Relaxed structures: I-42d CuGaS2(101) on Pnma Ca2SiO4(010)

2 cells of CuGaS2(101) on 1 of Ca2SiO4(010), with [010] along [001]; the film is strained by −4.4% and −4.8% in the plane and +4.5% along its normal. The learned potential PET-MAD placed the film on the substrate, for up to three pairs of terminations. DFT then relaxed up to 6 Å on each side of the interface, with the rest of the substrate held and the rest of the film rigid, and the same atoms of each slab alone.

The interface (24 Ca, 20 Cu, 20 Ga, 48 O, 40 S and 12 Si atoms), relaxed in r2SCAN+rVV10:
164
Lattice="5.0723 0 0 0 11.1736 0 0 0 57.6" pbc="T T F"
O 3.615 1.5 6.53
Ca 4.864 10.66 6.509
O 4.601 8.242 7.003
O 4.279 5.368 7.656
O 1.182 0.945 7.776
Si 2.817 1.035 7.863
Ca 4.944 3.193 7.89
Si 4.879 6.88 7.95
O 3.411 10.685 8.108
O 1.393 6.76 8.153
Ca 2.585 8.597 8.282
O 3.419 1.922 9.118
Ca 2.632 5.454 9.402
O 4.052 7.295 9.358
Ca 5.036 0.123 9.67
O 0.966 3.671 9.932
O 1.412 9.444 10.008
Si 0.379 4.486 11.244
O 1.086 5.967 11.218
O 1.507 0.483 11.315
Ca 2.578 2.485 11.307
O 3.826 4.514 11.262
Ca 5.062 7.978 11.28
Si 2.149 10.131 11.298
O 3.771 10.173 11.265
O 1.028 3.767 12.585
O 1.508 9.353 12.585
Ca 0 0 12.957
Ca 2.536 5.587 12.957
O 3.564 1.82 13.33
O 4.044 7.407 13.33
O 1.276 1.039 14.644
Si 2.902 1.081 14.644
Ca 0.053 3.136 14.644
O 4.046 5.149 14.644
O 1.26 6.626 14.644
Si 4.707 6.668 14.644
Ca 2.483 8.723 14.644
O 3.563 10.736 14.644
O 3.564 1.82 15.958
O 4.044 7.407 15.958
Ca 0 0 16.33
Ca 2.536 5.587 16.33
O 1.028 3.767 16.702
O 1.508 9.353 16.702
O 1.51 0.437 18.016
Ca 2.59 2.45 18.016
Si 0.366 4.506 18.016
O 3.812 4.548 18.016
O 1.026 6.024 18.016
Ca 5.019 8.037 18.016
Si 2.17 10.092 18.016
O 3.796 10.135 18.016
O 1.028 3.767 19.33
O 1.508 9.353 19.33
Ca 0 0 19.702
Ca 2.536 5.587 19.702
O 3.564 1.82 20.075
O 4.044 7.407 20.075
O 1.281 1.07 21.38
Si 2.907 1.092 21.394
Ca 0.026 3.118 21.355
O 4.02 5.12 21.381
O 1.232 6.592 21.39
Si 4.679 6.642 21.38
Ca 2.516 8.764 21.385
O 3.596 10.773 21.42
O 3.523 1.904 22.688
O 3.989 7.343 22.692
Ca 2.461 5.546 23.034
Ca 0.078 0.142 23.201
O 1.53 9.363 23.378
O 0.832 3.647 23.62
Ca 0.028 8.148 24.547
O 3.941 10.024 24.454
O 0.9 6.009 24.642
Si 2.36 10.047 24.643
Ca 2.466 2.393 24.682
O 1.711 0.346 24.784
Si 0.163 4.556 24.802
O 3.612 4.634 24.827
O 2.063 8.973 25.891
O 0.692 4.006 26.29
Ca 2.323 5.833 26.396
S 3.386 1.798 27.217
S 0.265 7.339 27.395
Ga 1.692 9.096 27.716
Ga 4.732 3.466 27.815
S 0.604 10.9 28.362
S 3.279 5.02 28.73
Ga 2.11 1.258 29.027
Ga 4.356 6.884 29.345
S 3.043 8.672 29.604
S 0.761 2.947 29.701
Cu 4.565 10.265 30.226
Cu 1.912 4.656 30.523
S 3.258 0.811 30.945
S 0.701 6.458 31.034
Cu 4.583 2.529 31.532
Cu 2.017 8.219 31.575
S 0.615 9.854 32.192
S 3.238 4.199 32.253
Ga 1.981 0.374 32.774
Ga 4.505 5.955 32.834
S 0.639 2.068 33.441
S 3.175 7.655 33.441
Ga 1.987 3.749 34.076
Ga 4.523 9.336 34.076
S 0.655 5.452 34.658
S 3.191 11.039 34.658
Cu 4.569 1.52 35.312
Cu 2.033 7.107 35.312
S 3.218 3.215 35.911
S 0.682 8.802 35.911
Cu 4.58 4.904 36.517
Cu 2.043 10.491 36.517
S 0.657 0.969 37.163
S 3.193 6.556 37.163
Ga 1.986 2.676 37.745
Ga 4.522 8.263 37.745
S 0.639 4.354 38.386
S 3.175 9.941 38.386
Ga 4.523 0.448 39.021
Ga 1.987 6.035 39.021
S 3.191 2.151 39.603
S 0.655 7.738 39.603
Cu 4.569 3.806 40.257
Cu 2.033 9.393 40.257
S 3.218 5.5 40.856
S 0.682 11.087 40.856
Cu 2.043 1.603 41.462
Cu 4.58 7.189 41.462
S 0.657 3.255 42.108
S 3.193 8.842 42.108
Ga 1.986 4.962 42.691
Ga 4.522 10.549 42.691
S 3.175 1.052 43.331
S 0.639 6.639 43.331
Ga 4.523 2.733 43.967
Ga 1.987 8.32 43.967
S 3.191 4.437 44.549
S 0.655 10.023 44.549
Cu 2.033 0.505 45.203
Cu 4.569 6.092 45.203
S 0.682 2.199 45.802
S 3.218 7.786 45.802
Cu 2.008 3.928 46.39
Cu 4.544 9.515 46.39
S 3.177 0.002 47.077
S 0.641 5.588 47.077
Ga 4.49 1.724 47.622
Ga 1.954 7.311 47.622
S 3.192 3.463 48.247
S 0.656 9.05 48.247
Ga 4.588 5.085 49.039
Ga 2.052 10.672 49.039
S 0.737 1.329 49.442
S 3.273 6.916 49.442
Cu 1.679 3.335 49.859
Cu 4.215 8.922 49.859
Cu 4.342 0.237 50.503
Cu 1.806 5.824 50.503
S 0.269 4.516 51.095
S 2.805 10.103 51.095

The strained slab of I-42d CuGaS2(101) alone (20 Cu, 20 Ga and 40 S atoms), relaxed in r2SCAN+rVV10:
80
Lattice="5.0723 0 0 0 11.1736 0 0 0 38.4" pbc="T T F"
S 3.196 1.852 7.28
S 0.66 7.44 7.28
S 3.079 5.33 8.342
S 0.543 10.917 8.342
Ga 4.171 3.435 8.388
Ga 1.635 9.022 8.388
Ga 1.969 1.301 9.068
Ga 4.505 6.888 9.067
S 0.734 3.075 9.828
S 3.271 8.662 9.828
Cu 2.098 4.809 10.313
Cu 4.634 10.396 10.313
S 3.201 0.864 10.955
S 0.665 6.451 10.955
Cu 4.514 2.576 11.597
Cu 1.978 8.163 11.597
S 3.19 4.284 12.23
S 0.654 9.871 12.23
Ga 1.982 0.413 12.811
Ga 4.518 6 12.811
S 0.634 2.103 13.456
S 3.17 7.689 13.456
Ga 1.982 3.783 14.091
Ga 4.518 9.37 14.091
S 0.649 5.487 14.673
S 3.186 11.073 14.673
Cu 4.564 1.555 15.327
Cu 2.028 7.142 15.327
S 3.213 3.249 15.926
S 0.677 8.836 15.926
Cu 4.574 4.938 16.532
Cu 2.038 10.525 16.532
S 0.651 1.004 17.177
S 3.188 6.591 17.177
Ga 1.981 2.711 17.76
Ga 4.517 8.298 17.76
S 0.634 4.388 18.401
S 3.17 9.975 18.401
Ga 4.518 0.482 19.036
Ga 1.982 6.069 19.036
S 3.186 2.185 19.618
S 0.649 7.772 19.618
Cu 4.564 3.84 20.272
Cu 2.028 9.427 20.272
S 3.213 5.535 20.871
S 0.677 11.122 20.871
Cu 2.038 1.637 21.477
Cu 4.574 7.224 21.477
S 0.651 3.289 22.123
S 3.188 8.876 22.123
Ga 1.981 4.997 22.706
Ga 4.517 10.583 22.706
S 3.17 1.087 23.346
S 0.634 6.674 23.346
Ga 4.518 2.768 23.981
Ga 1.982 8.355 23.981
S 3.186 4.471 24.564
S 0.649 10.058 24.564
Cu 2.028 0.539 25.218
Cu 4.564 6.126 25.218
S 0.677 2.234 25.816
S 3.213 7.821 25.816
Cu 2.003 3.963 26.404
Cu 4.539 9.55 26.404
S 3.172 0.036 27.091
S 0.636 5.623 27.091
Ga 4.485 1.758 27.637
Ga 1.949 7.345 27.637
S 3.187 3.497 28.262
S 0.651 9.084 28.262
Ga 4.583 5.119 29.053
Ga 2.047 10.706 29.053
S 0.732 1.364 29.456
S 3.268 6.951 29.456
Cu 1.674 3.37 29.874
Cu 4.21 8.956 29.874
Cu 4.337 0.272 30.518
Cu 1.801 5.858 30.518
S 0.264 4.551 31.11
S 2.8 10.138 31.11

The interface (24 Ca, 20 Cu, 20 Ga, 48 O, 40 S and 12 Si atoms), relaxed in r2SCAN+rVV10:
164
Lattice="5.0723 0 0 0 11.1736 0 0 0 60.48" pbc="T T F"
O 3.615 1.5 7.791
Ca 4.864 10.66 7.77
O 4.601 8.242 8.264
O 4.279 5.368 8.917
O 1.182 0.945 9.037
Si 2.817 1.035 9.124
Ca 4.944 3.193 9.151
Si 4.879 6.88 9.211
O 1.393 6.76 9.414
O 3.411 10.685 9.369
Ca 2.585 8.597 9.543
O 3.419 1.922 10.379
O 4.052 7.295 10.619
Ca 2.632 5.454 10.663
Ca 5.036 0.123 10.931
O 0.966 3.671 11.193
O 1.412 9.444 11.269
Si 0.379 4.486 12.505
O 3.826 4.514 12.523
O 1.086 5.967 12.479
Ca 5.062 7.978 12.541
O 3.771 10.173 12.526
O 1.507 0.483 12.576
Ca 2.578 2.485 12.568
Si 2.149 10.131 12.559
O 1.028 3.767 13.846
O 1.508 9.353 13.846
Ca 0 0 14.218
Ca 2.536 5.587 14.218
O 3.564 1.82 14.591
O 4.044 7.407 14.591
O 1.276 1.039 15.905
Si 2.902 1.081 15.905
Ca 0.053 3.136 15.905
O 4.046 5.149 15.905
O 1.26 6.626 15.905
Si 4.707 6.668 15.905
Ca 2.483 8.723 15.905
O 3.563 10.736 15.905
O 3.564 1.82 17.219
O 4.044 7.407 17.219
Ca 0 0 17.591
Ca 2.536 5.587 17.591
O 1.028 3.767 17.963
O 1.508 9.353 17.963
O 1.51 0.437 19.277
Ca 2.59 2.45 19.277
Si 0.366 4.506 19.277
O 3.812 4.548 19.277
O 1.026 6.024 19.277
Ca 5.019 8.037 19.277
Si 2.17 10.092 19.277
O 3.796 10.135 19.277
O 1.028 3.767 20.591
O 1.508 9.353 20.591
Ca 0 0 20.963
Ca 2.536 5.587 20.963
O 3.564 1.82 21.336
O 4.044 7.407 21.336
O 1.276 1.071 22.649
Ca 0.032 3.124 22.601
O 4.01 5.125 22.644
Si 4.687 6.637 22.638
Ca 2.509 8.758 22.631
Si 2.9 1.09 22.652
O 1.239 6.588 22.661
O 3.582 10.767 22.663
O 3.536 1.882 23.953
O 4.014 7.338 23.959
Ca 2.496 5.598 24.34
Ca 0.021 0.068 24.44
O 1.459 9.38 24.551
O 0.93 3.767 24.715
Ca 0.013 8.112 25.839
O 3.858 9.973 25.759
Ca 2.452 2.346 25.917
Si 2.261 9.994 25.882
O 1.664 0.331 26.022
Si 0.273 4.499 26.015
O 3.719 4.575 26.108
O 1.003 5.969 26.122
O 1.801 8.916 27.027
O 0.9 3.692 27.321
Ca 2.411 5.388 27.825
Cu 4.702 2.898 28.542
S 2.946 1.727 28.947
Cu 1.693 8.726 28.891
S 0.109 7.07 29.056
Cu 4.113 0.251 30.084
S 2.973 9.514 30.435
S 0.478 3.858 30.522
Cu 1.364 5.904 30.492
Ga 1.974 2.19 30.941
Ga 4.356 7.819 31.006
S 0.545 0.551 31.664
S 3.056 6.133 31.824
Ga 1.826 10.002 32.346
Ga 4.354 4.351 32.388
S 3.017 2.659 32.928
S 0.463 8.31 32.898
Cu 4.422 1.009 33.533
Cu 1.779 6.632 33.605
S 0.525 4.873 34.206
S 3.069 10.476 34.184
Cu 1.861 3.144 34.789
Cu 4.397 8.731 34.789
S 0.474 1.492 35.435
S 3.01 7.079 35.435
Ga 4.34 5.372 36.017
Ga 1.804 10.958 36.017
S 2.993 3.694 36.658
S 0.457 9.281 36.658
Ga 4.34 2.014 37.293
Ga 1.804 7.6 37.293
S 3.008 0.31 37.875
S 0.472 5.897 37.875
Cu 1.851 4.242 38.53
Cu 4.387 9.829 38.53
S 0.5 2.548 39.128
S 3.036 8.135 39.128
Cu 1.861 0.859 39.734
Cu 4.397 6.445 39.734
S 3.01 4.793 40.38
S 0.474 10.38 40.38
Ga 4.34 3.086 40.963
Ga 1.804 8.673 40.963
S 2.993 1.409 41.604
S 0.457 6.996 41.604
Ga 1.804 5.315 42.239
Ga 4.34 10.902 42.239
S 0.472 3.611 42.821
S 3.008 9.198 42.821
Cu 1.851 1.956 43.475
Cu 4.387 7.543 43.475
S 0.5 0.262 44.074
S 3.036 5.849 44.074
Cu 4.397 4.16 44.68
Cu 1.861 9.747 44.68
S 3.01 2.508 45.326
S 0.474 8.094 45.326
Ga 4.34 0.8 45.908
Ga 1.804 6.387 45.908
S 0.457 4.71 46.549
S 2.993 10.297 46.549
Ga 1.804 3.029 47.184
Ga 4.34 8.616 47.184
S 0.481 1.307 47.759
S 3.017 6.894 47.759
Cu 4.33 5.188 48.414
Cu 1.794 10.775 48.414
S 3.035 3.459 49.031
S 0.498 9.046 49.031
Cu 4.486 1.829 49.686
Cu 1.95 7.416 49.686
S 3.109 0.094 50.171
S 0.573 5.681 50.171
Ga 1.793 3.897 50.926
Ga 4.329 9.483 50.926
Ga 1.45 0.438 51.593
Ga 3.986 6.025 51.593
S 0.371 2.342 51.668
S 2.907 7.929 51.668
S 3.023 4.448 52.716
S 0.487 10.034 52.716

The strained slab of I-42d CuGaS2(101) alone (20 Cu, 20 Ga and 40 S atoms), relaxed in r2SCAN+rVV10:
80
Lattice="5.0723 0 0 0 11.1736 0 0 0 38.4" pbc="T T F"
S 2.64 1.554 7.278
S 0.104 7.141 7.278
Cu 4.174 2.87 7.849
Cu 1.638 8.457 7.849
Cu 4.056 0.377 8.521
Cu 1.52 5.964 8.521
S 0.561 3.958 8.936
S 3.097 9.545 8.936
Ga 1.906 2.144 9.343
Ga 4.442 7.731 9.343
S 0.497 0.53 10.127
S 3.033 6.117 10.127
Ga 4.333 4.379 10.777
Ga 1.797 9.966 10.777
S 3.004 2.664 11.307
S 0.468 8.251 11.307
Cu 4.367 1.01 11.974
Cu 1.831 6.597 11.974
S 0.523 4.863 12.592
S 3.059 10.45 12.592
Cu 1.859 3.122 13.185
Cu 4.395 8.709 13.185
S 0.472 1.47 13.831
S 3.008 7.057 13.831
Ga 4.338 5.35 14.413
Ga 1.802 10.936 14.413
S 2.991 3.672 15.054
S 0.455 9.259 15.054
Ga 4.338 1.992 15.689
Ga 1.802 7.578 15.689
S 3.006 0.288 16.271
S 0.47 5.875 16.271
Cu 1.849 4.22 16.925
Cu 4.385 9.807 16.925
S 0.498 2.526 17.524
S 3.034 8.113 17.524
Cu 1.859 0.837 18.13
Cu 4.395 6.423 18.13
S 3.008 4.771 18.776
S 0.472 10.358 18.776
Ga 4.338 3.064 19.359
Ga 1.802 8.651 19.359
S 2.991 1.387 20
S 0.455 6.974 20
Ga 1.802 5.293 20.635
Ga 4.338 10.88 20.635
S 0.47 3.589 21.217
S 3.006 9.176 21.217
Cu 1.849 1.934 21.871
Cu 4.385 7.521 21.871
S 0.498 0.24 22.47
S 3.034 5.827 22.47
Cu 4.395 4.138 23.076
Cu 1.859 9.725 23.076
S 3.008 2.486 23.721
S 0.472 8.072 23.721
Ga 4.338 0.778 24.304
Ga 1.802 6.365 24.304
S 0.455 4.688 24.945
S 2.991 10.275 24.945
Ga 1.802 3.007 25.58
Ga 4.338 8.594 25.58
S 0.479 1.285 26.155
S 3.015 6.872 26.155
Cu 4.328 5.166 26.81
Cu 1.792 10.753 26.81
S 3.033 3.437 27.426
S 0.496 9.024 27.426
Cu 4.484 1.807 28.082
Cu 1.948 7.394 28.082
S 3.107 0.072 28.567
S 0.571 5.659 28.567
Ga 1.791 3.875 29.321
Ga 4.327 9.461 29.321
Ga 1.448 0.416 29.989
Ga 3.984 6.003 29.989
S 0.369 2.32 30.064
S 2.905 7.907 30.064
S 3.021 4.426 31.111
S 0.485 10.012 31.111
